Relaxed crystal structures

TaV2C (P4/nmm), relaxed in r2SCAN:
{"group": "P4/nmm", "origin": 2, "cell": {"a": 3.124, "c": 10.318}, "sites": [["Ta", "2c", 0.25, 0.25, 0.1044], ["V", "2c", 0.25, 0.25, 0.4295], ["V", "2c", 0.25, 0.25, 0.6984], ["C", "2c", 0.25, 0.25, 0.8937]]}

Ta3Sn (Fm-3m), relaxed in r2SCAN:
{"group": "Fm-3m", "cell": {"a": 6.673}, "sites": [["Sn", "4a", 0, 0, 0], ["Ta", "4b", 0.5, 0.5, 0.5], ["Ta", "8c", 0.25, 0.25, 0.25]]}
